Relaxed structures from a DFT study of AlMeCl2 adsorbed on hydroxylated monoclinic ZrO2(-111), with 4.5 bridging OH per nm²

They can include metastable forms and reference structures, such as a clean host or a free molecule. Learned potentials proposed many of the starting structures, and made any amorphous part.

A slab (AlCCl2H15O78Zr36), relaxed in r2SCAN+rVV10 with the first 45 atoms held:
133
Lattice="11.9703 0 0 -4.9808 11.1149 0 0 0 31" pbc="T T F"
H 0.136 2.003 5.001
H 6.455 5.707 5.001
H 0.808 9.414 5
H 7.439 2.711 5.131
H 1.79 6.416 5.131
H -3.862 10.115 5.135
O -0.314 2.757 5.399
O 6.005 6.461 5.4
O 0.357 10.167 5.4
O 7.946 3.331 5.665
O 2.297 7.037 5.664
O -3.355 10.739 5.665
O 10.665 0.424 6.316
O 5.014 4.129 6.315
O -0.636 7.834 6.316
O 4.149 0.677 6.63
O 8.146 0.699 6.563
Zr 9.684 2.355 6.648
O -1.501 4.382 6.631
O 2.496 4.404 6.561
Zr 4.033 6.059 6.648
O -3.155 8.109 6.562
O 4.819 8.087 6.63
Zr -1.617 9.764 6.647
Zr 3.741 2.632 7.046
Zr -1.91 6.337 7.046
Zr 4.411 10.042 7.046
Zr 6.226 0.108 7.101
Zr 0.575 3.813 7.1
Zr 6.894 7.518 7.101
O 1.75 2.014 7.175
O 8.07 5.719 7.178
O 2.42 9.424 7.178
Zr 0.501 0.4 7.405
Zr 6.821 4.106 7.405
Zr 1.17 7.811 7.405
O 5.89 2.14 7.743
O 0.24 5.845 7.743
O 6.559 9.55 7.743
O -0.659 2.231 8.026
O 5.661 5.936 8.027
O 0.011 9.641 8.027
O 8.57 3.07 8.241
O 2.919 6.775 8.241
O -2.731 10.48 8.24
O 3.795 3.006 8.981
O -1.862 6.694 8.991
O 4.468 10.427 8.991
O 6.69 0.195 9.32
O 1.02 3.902 9.312
O 7.352 7.588 9.33
O 0.238 0.315 9.543
O 6.572 4.018 9.543
O 0.914 7.727 9.544
Zr 5.56 2.028 9.839
Zr -0.091 5.739 9.843
Zr 6.217 9.448 9.875
O 4.252 0.469 10.035
O 4.918 7.874 10.026
O -1.403 4.166 10.073
Zr -0.27 2.33 10.169
Zr 6.04 6.035 10.17
Zr 0.391 9.749 10.167
Zr -2.683 10.961 10.25
Zr 8.624 3.541 10.279
Zr 2.97 7.266 10.256
O 9.745 1.73 10.436
O 4.081 5.444 10.389
O -1.565 9.13 10.392
Zr 8.451 0.143 10.595
Zr 2.774 3.875 10.569
Zr -2.88 7.567 10.586
O 1.79 1.877 10.857
O 8.105 5.539 10.926
O 2.456 9.292 10.896
O 7.298 1.993 11.119
O 1.646 5.701 11.107
O -3.994 9.404 11.094
O 4.567 2.971 11.405
O -1.1 6.614 11.438
O 5.206 10.304 11.469
O -0.232 2.767 12.208
O 6.083 6.477 12.195
O 0.423 10.162 12.186
O 3.324 7.346 12.389
O -2.32 11.063 12.38
O 8.94 3.593 12.533
O 8.158 0.079 12.717
O 2.44 3.742 12.662
O -3.23 7.455 12.676
Zr 1.537 1.745 13.011
Zr 2.163 9.182 13.032
Zr 7.816 5.483 13.064
O 0.221 0.168 13.183
Zr 7.651 2.025 13.316
Zr 2.147 5.79 13.318
O 0.943 7.582 13.319
Zr -3.59 9.486 13.312
Zr 4.555 3.242 13.358
Zr -1.071 7.005 13.371
O 5.702 1.42 13.493
O 6.598 3.845 13.536
Zr 5.25 10.672 13.497
O 6.444 8.87 13.701
Zr -1.218 3.677 13.774
O 0.185 5.215 13.805
O 4.174 5.213 13.779
Zr 4.957 7.264 13.777
O -1.491 8.933 13.777
Zr -0.715 10.945 13.765
O 3.307 1.768 14.14
O -2.335 5.495 14.091
O 3.956 9.157 14.093
O 9.653 1.626 14.248
O 0.482 2.551 14.668
O 1.044 10.033 14.737
O 6.675 6.331 14.766
O 3.035 6.833 15.034
O -2.733 10.543 14.988
H 1.55 10.633 15.304
H 6.46 5.611 15.37
H 2.598 7.585 15.448
H 1.738 0.1 15.455
H 0.846 2.83 15.511
O 10.207 3.459 15.841
Cl 7.34 1.679 15.957
Cl 5.841 10.85 16.104
Al 9.671 1.74 16.166
H 10.084 4.155 16.488
C 9.669 1.818 18.134
H 10.686 1.878 18.538
H 9.116 2.684 18.516
H 9.212 0.93 18.579

A slab (AlCCl2H15O78Zr36), relaxed in r2SCAN+rVV10 with the first 45 atoms held:
133
Lattice="11.9703 0 0 -4.9808 11.1149 0 0 0 31" pbc="T T F"
H 0.136 2.003 5.001
H 6.455 5.707 5.001
H 0.808 9.414 5
H 7.439 2.711 5.131
H 1.79 6.416 5.131
H -3.862 10.115 5.135
O -0.314 2.757 5.399
O 6.005 6.461 5.4
O 0.357 10.167 5.4
O 7.946 3.331 5.665
O 2.297 7.037 5.664
O -3.355 10.739 5.665
O 10.665 0.424 6.316
O 5.014 4.129 6.315
O -0.636 7.834 6.316
O 4.149 0.677 6.63
O 8.146 0.699 6.563
Zr 9.684 2.355 6.648
O -1.501 4.382 6.631
O 2.496 4.404 6.561
Zr 4.033 6.059 6.648
O -3.155 8.109 6.562
O 4.819 8.087 6.63
Zr -1.617 9.764 6.647
Zr 3.741 2.632 7.046
Zr -1.91 6.337 7.046
Zr 4.411 10.042 7.046
Zr 6.226 0.108 7.101
Zr 0.575 3.813 7.1
Zr 6.894 7.518 7.101
O 1.75 2.014 7.175
O 8.07 5.719 7.178
O 2.42 9.424 7.178
Zr 0.501 0.4 7.405
Zr 6.821 4.106 7.405
Zr 1.17 7.811 7.405
O 5.89 2.14 7.743
O 0.24 5.845 7.743
O 6.559 9.55 7.743
O -0.659 2.231 8.026
O 5.661 5.936 8.027
O 0.011 9.641 8.027
O 8.57 3.07 8.241
O 2.919 6.775 8.241
O -2.731 10.48 8.24
O 3.793 3.011 8.98
O -1.858 6.704 8.991
O 4.472 10.43 8.991
O 6.688 0.188 9.313
O 1.023 3.904 9.31
O 7.354 7.593 9.328
O 0.238 0.314 9.543
O 6.57 4.021 9.543
O 0.914 7.727 9.546
Zr 5.558 2.027 9.835
Zr -0.092 5.738 9.845
Zr 6.222 9.446 9.871
O 4.25 0.466 10.03
O -1.409 4.168 10.044
O 4.916 7.877 10.021
Zr -0.273 2.333 10.156
Zr 6.04 6.041 10.172
Zr 0.392 9.749 10.169
Zr 8.621 3.547 10.277
Zr 2.969 7.265 10.259
Zr -2.682 10.96 10.253
O 9.748 1.732 10.447
O 4.085 5.443 10.399
O -1.562 9.13 10.4
Zr 8.447 0.145 10.591
Zr 2.773 3.876 10.571
Zr -2.877 7.564 10.59
O 1.786 1.877 10.857
O 8.101 5.551 10.918
O 2.459 9.293 10.894
O 7.29 1.986 11.094
O 1.649 5.702 11.108
O -3.992 9.4 11.103
O 4.559 2.947 11.411
O -1.104 6.602 11.444
O 5.215 10.306 11.469
O -0.213 2.836 12.183
O 6.086 6.506 12.196
O 0.44 10.187 12.19
O 3.329 7.357 12.392
O -2.315 11.063 12.383
O 8.937 3.609 12.502
O 8.16 0.081 12.712
O 2.444 3.746 12.667
O -3.221 7.447 12.69
Zr 1.549 1.758 13.011
Zr 2.176 9.182 13.033
Zr 7.819 5.482 13.061
O 0.241 0.18 13.192
Zr 7.651 2.038 13.299
Zr 2.141 5.793 13.331
O 0.94 7.583 13.309
Zr -3.57 9.485 13.317
Zr 4.551 3.251 13.359
Zr -1.07 6.978 13.383
O 6.581 3.864 13.476
Zr 5.269 10.68 13.476
O 5.712 1.437 13.595
O 6.459 8.899 13.732
Zr -1.215 3.629 13.758
O 0.189 5.204 13.795
O 4.175 5.221 13.782
Zr 4.96 7.269 13.782
O -1.475 8.922 13.764
Zr -0.704 10.944 13.769
O 9.72 1.679 14.13
O 3.309 1.757 14.127
O -2.336 5.443 14.102
O 3.972 9.174 14.101
O 0.49 2.572 14.676
O 1.065 10.028 14.747
O 6.691 6.346 14.757
O 3.039 6.85 15.031
O -2.686 10.528 14.999
H 1.597 10.585 15.327
O 7.71 1.884 15.445
H 0.286 1.986 15.415
H 6.527 5.686 15.438
H 1.828 0.091 15.498
H 2.603 7.591 15.465
H -0.937 4.311 15.945
Al 9.442 1.808 16.034
H 7.031 1.94 16.123
Cl 5.866 11.097 16.132
C 10.342 3.59 16.4
H 9.538 4.202 16.818
H -1.045 3.233 17.258
Cl 8.707 1.488 18.101
